Relaxed surfaces of LuTcN3 (Pnma)

Miller indices refer to the conventional cell with roughly a = 5.5 Å, b = 7.5 Å, c = 5.2 Å. A slab's termination, or an adsorbate's site, needn't be the most stable one. Unless it was free, the lattice is the bulk crystal's, which may come from another functional.

A (110) slab (12 Lu, 36 N and 12 Tc atoms), relaxed in r2SCAN with the first 26 atoms held:
60
Lattice="5.2425 0 0 0 9.398 0 0 0 28.924" pbc="T T F"
Lu 5.153 0.15 11.885
N 4.723 5.014 12.109
N 4.241 2.253 12.213
N 1.62 3.237 12.223
N 2.102 0.476 12.327
Lu 2.532 5.34 12.551
N 1.001 7.303 12.689
Tc 0 3.572 13.34
Tc 2.621 8.271 13.34
N 4.241 9.239 13.99
Lu 2.711 1.805 14.129
N 3.14 6.669 14.353
N 3.623 3.907 14.457
N 1.001 4.892 14.467
N 0.519 2.13 14.571
Lu 0.089 6.994 14.795
N 1.62 8.958 14.934
Tc 0 0.528 15.584
Tc 2.621 5.227 15.584
N 3.623 1.496 16.235
Lu 5.153 3.459 16.373
N 4.723 8.323 16.597
N 4.241 5.562 16.701
N 1.62 6.546 16.711
N 2.102 3.785 16.815
Lu 2.532 8.649 17.039
N 4.583 0.947 7.526
N 1.745 3.953 7.699
N 1.827 9.211 7.895
Lu 2.728 1.899 8.148
N 3.645 6.145 8.48
Tc 0.358 0.256 8.741
Tc 2.582 4.833 8.945
Lu 2.672 7.832 9.533
N 3.424 3.362 9.718
N 0.999 1.622 9.875
N 0.414 8.144 10.005
N 3.527 0.553 10.052
N 1.471 5.572 10.266
Lu 0.216 3.612 10.395
Tc 2.752 1.789 11.154
Tc 5.228 6.68 11.307
N 3.546 7.515 11.635
N 0.924 1.284 17.289
Tc 2.607 2.119 17.617
Tc 0.13 7.01 17.77
Lu 2.838 5.187 18.529
N 4.092 3.227 18.658
N 3.035 0.655 18.919
N 0.906 8.246 18.872
N 3.621 7.177 19.049
N 0.803 5.437 19.206
Lu 0.051 0.967 19.391
Tc 5.203 3.966 19.979
Tc 2.979 8.543 20.183
N 1.024 2.654 20.444
Lu 0.107 6.9 20.776
N 4.448 8.986 21.029
N 4.366 4.846 21.225
N 1.962 7.853 21.398

A (010) slab (16 Lu, 48 N and 16 Tc atoms), relaxed in r2SCAN with the first 32 atoms held:
80
Lattice="5.5762 0 0 0 10.485 0 0 0 30.3699" pbc="T T F"
N 4.478 3.623 12.189
N 1.69 4.241 12.189
N 4.478 8.865 12.189
N 1.69 9.484 12.189
N 5.441 0.519 13.687
N 2.652 2.102 13.687
Lu 0.413 2.711 13.687
Lu 3.202 5.153 13.687
N 5.441 5.762 13.687
N 2.652 7.345 13.687
Lu 0.413 7.953 13.687
Lu 3.202 10.396 13.687
N 4.478 3.623 15.185
N 1.69 4.241 15.185
N 4.478 8.865 15.185
N 1.69 9.484 15.185
Tc 0 0 15.578
Tc 2.788 2.621 15.578
Tc 0 5.242 15.578
Tc 2.788 7.864 15.578
N 3.886 1.001 15.972
N 1.098 1.62 15.972
N 3.886 6.244 15.972
N 1.098 6.862 15.972
Lu 2.375 0.089 17.469
Lu 5.163 2.532 17.469
N 2.924 3.14 17.469
N 0.136 4.723 17.469
Lu 2.375 5.332 17.469
Lu 5.163 7.774 17.469
N 2.924 8.383 17.469
N 0.136 9.966 17.469
N 4.055 3.879 7.404
N 1.267 9.228 7.404
Tc 0.202 0.073 8.132
Tc 2.99 2.548 8.132
Tc 5.143 5.294 8.115
Tc 2.355 7.812 8.115
N 4.064 1.042 8.237
N 1.276 1.579 8.237
N 1.055 6.489 8.153
N 3.843 6.617 8.153
N 2.914 3.173 9.84
N 0.038 4.641 9.787
N 2.826 8.465 9.787
N 0.126 9.933 9.84
Lu 2.295 5.4 9.926
Lu 5.083 7.706 9.926
Lu 2.481 0.146 9.963
Lu 5.269 2.476 9.963
N 3.82 6.247 11.315
N 1.032 6.859 11.315
N 3.888 1.026 11.368
N 1.1 1.596 11.368
Tc 2.917 2.626 11.903
Tc 0.089 5.237 11.916
Tc 2.877 7.869 11.916
Tc 0.129 10.48 11.903
N 3.775 6.206 19.019
N 0.987 6.9 19.019
N 3.865 1.012 19.072
N 1.077 1.609 19.072
Tc 2.853 2.717 19.239
Tc 0.065 10.389 19.239
Tc 0.135 5.255 19.475
Tc 2.923 7.851 19.475
N 1.697 4.209 19.767
N 4.485 8.897 19.767
N 4.412 3.576 19.884
N 1.624 9.53 19.884
Lu 3.253 0.032 20.967
Lu 0.465 2.59 20.967
Lu 3.212 5.275 21.071
Lu 0.424 7.831 21.071
N 5.377 5.713 21.279
N 2.589 7.394 21.279
N 5.463 0.553 21.879
N 2.675 2.068 21.879
N 2.46 3.174 22.31
N 5.249 9.932 22.31

A (012) slab (20 Lu, 60 N and 20 Tc atoms), relaxed in r2SCAN with the first 38 atoms held:
100
Lattice="5.5762 0 0 0 16.0124 0 0 0 28.0202" pbc="T T F"
N 1.098 5.59 11.731
N 2.652 7.907 12.024
N 1.69 14.34 11.989
Tc 0 1.858 12.153
Tc 2.788 9.864 12.153
N 3.886 5.388 12.316
N 2.924 11.821 12.281
N 4.478 14.137 12.574
Lu 2.375 3.674 12.687
Lu 5.163 11.622 12.856
N 1.69 1.158 12.97
N 1.098 9.908 13.227
N 0.136 3.475 13.262
Tc 0 5.432 13.391
Tc 2.788 13.438 13.391
N 5.441 7.389 13.52
N 4.478 0.956 13.554
N 3.886 9.705 13.812
Lu 0.413 15.254 13.926
Lu 3.202 7.189 14.094
N 1.098 12.738 14.208
N 1.69 5.475 14.466
N 2.652 15.055 14.501
Tc 2.788 0.999 14.629
Tc 0 9.006 14.629
N 2.924 2.956 14.758
N 3.886 12.536 14.793
N 4.478 5.273 15.05
Lu 2.375 10.822 15.164
Lu 5.163 2.757 15.333
N 1.69 8.306 15.447
N 1.098 1.043 15.704
N 0.136 10.623 15.739
Tc 2.788 4.573 15.868
Tc 0 12.58 15.868
N 4.478 8.104 16.031
N 5.441 14.537 15.996
N 3.886 0.841 16.289
N 3.475 14.75 7.097
N 0.125 5.753 7.891
N 5.364 9.009 8.14
N 1.063 11.727 8.124
Lu 4.889 13.297 8.087
Tc 2.635 15.148 8.551
N 4.492 2.738 8.665
Tc 0.238 7.262 8.699
N 0.853 14.752 8.667
N 3.98 11.307 8.841
Lu 0.347 1.079 9.158
Tc 0.16 10.686 9.151
N 2.615 0.841 9.261
Lu 3.323 9.035 9.322
N 1.81 7.349 9.571
Tc 3.064 2.838 9.696
N 3.632 14.175 9.75
Lu 5.341 4.61 9.906
N 2.948 4.663 9.863
N 4.627 7.047 10.075
Lu 2.431 12.292 10.204
N 1.598 10.072 10.371
N 0.987 2.747 10.575
N 0.157 12.453 10.578
N 5.343 0.146 10.95
Tc 2.731 6.183 11.068
N 4.432 9.796 11.083
Tc 0.044 14.237 11.123
N 3.799 2.464 11.344
Lu 0.406 8.242 11.547
Lu 3.159 0.092 11.559
Lu 0.371 6.339 16.461
Lu 3.194 14.201 16.473
N 1.01 3.967 16.676
Tc 2.832 8.206 16.897
N 1.643 12.647 16.937
Tc 5.519 0.248 16.953
N 2.555 6.285 17.07
N 3.775 3.684 17.445
N 2.945 9.99 17.443
N 4.386 12.372 17.65
Lu 5.219 10.151 17.817
N 1.839 15.397 17.946
Lu 2.553 1.821 18.114
N 0.16 1.768 18.157
Tc 0.276 3.593 18.324
N 0.844 8.268 18.27
N 4.598 15.094 18.449
Lu 0.535 13.408 18.698
N 5.403 5.59 18.759
Lu 3.135 5.352 18.862
Tc 2.948 11.757 18.869
N 1.192 11.136 19.179
Tc 3.027 15.182 19.322
N 1.704 3.693 19.355
N 3.642 7.692 19.353
Tc 5.423 7.295 19.469
Lu 2.1 9.146 19.933
N 3.851 10.716 19.896
N 2.576 13.434 19.88
N 2.913 0.678 20.129
N 0.687 7.693 20.924

A (111) slab (16 Lu, 48 N and 16 Tc atoms), relaxed in r2SCAN with the first 33 atoms held:
80
Lattice="7.6536 0 0 3.591 8.4745 0 0 0 29.3189" pbc="T T F"
Lu 6.221 7.482 11.92
N 5.972 4.873 12.018
Lu 9.925 7.424 12.036
N 3.806 3.131 12.145
N 4.608 0.453 12.38
Tc 4.063 5.032 12.577
Tc 7.889 5.032 12.577
N 7.58 1.135 12.775
N 4.319 6.932 13.009
Lu 5.854 2.64 13.119
N 9.807 5.19 13.137
Lu 1.905 2.581 13.235
N 7.435 6.591 13.684
N 2.381 0.478 14.077
N 7.58 3.81 14.125
Tc 4.063 8.408 14.282
Tc 7.889 8.408 14.282
N 4.608 4.532 14.439
N 9.807 7.864 14.487
N 4.753 1.75 14.88
Lu 2.63 5.761 15.329
N 2.381 3.152 15.427
Lu 6.334 5.702 15.445
N 7.868 1.409 15.555
N 4.608 7.206 15.789
Tc 4.298 3.31 15.987
Tc 8.125 3.31 15.987
N 7.58 7.888 16.184
N 8.382 5.211 16.419
Lu 2.263 0.918 16.528
N 6.216 3.468 16.546
Lu 5.967 0.859 16.644
N 3.844 4.87 17.094
N 3.828 8.184 7.678
N 7.919 8.085 8.324
N 7.16 5.113 8.537
N 9.878 5.813 8.491
Lu 5.899 1.168 8.643
Lu 2.311 0.522 8.708
N 8.28 2.043 9.041
Tc 8.186 6.402 9.03
Tc 3.618 7.104 9.021
N 3.908 2.412 9.121
Lu 2.133 3.811 9.573
N 5.305 6.908 9.636
Lu 5.459 4.49 9.943
N 10.496 8.317 10.137
N 5.979 2.277 10.719
N 3.491 5.226 10.734
Tc 7.805 1.844 10.814
N 2.258 1.003 10.932
N 8.163 6.419 10.881
Tc 4.045 1.714 11.071
N 8.477 3.528 11.385
N 4.026 2.006 17.576
Tc 8.156 6.663 17.566
Tc 4.304 6.79 17.577
N 10.038 7.183 17.587
N 8.705 2.906 17.885
N 6.224 6.138 18.024
N 1.234 0 18.32
Lu 6.781 3.971 18.597
Lu 2.717 4.089 18.788
N 6.572 1.413 18.949
Tc 4.24 1.57 19.318
N 8.574 5.509 19.287
N 8.001 8.198 19.384
Tc 8.17 1.598 19.79
N 2.623 1.746 19.945
N 4.931 3.329 19.887
N 3.916 5.983 19.852
Lu 5.949 7.589 19.991
Lu 10.005 7.506 20.099
N 8.059 3.225 20.719
N 0.525 0.249 20.932
Tc 4.823 4.824 20.998
Tc 8.164 5.134 21.044
N 6.44 5.784 21.35
N 9.302 6.084 21.864
N 3.944 4.512 22.349
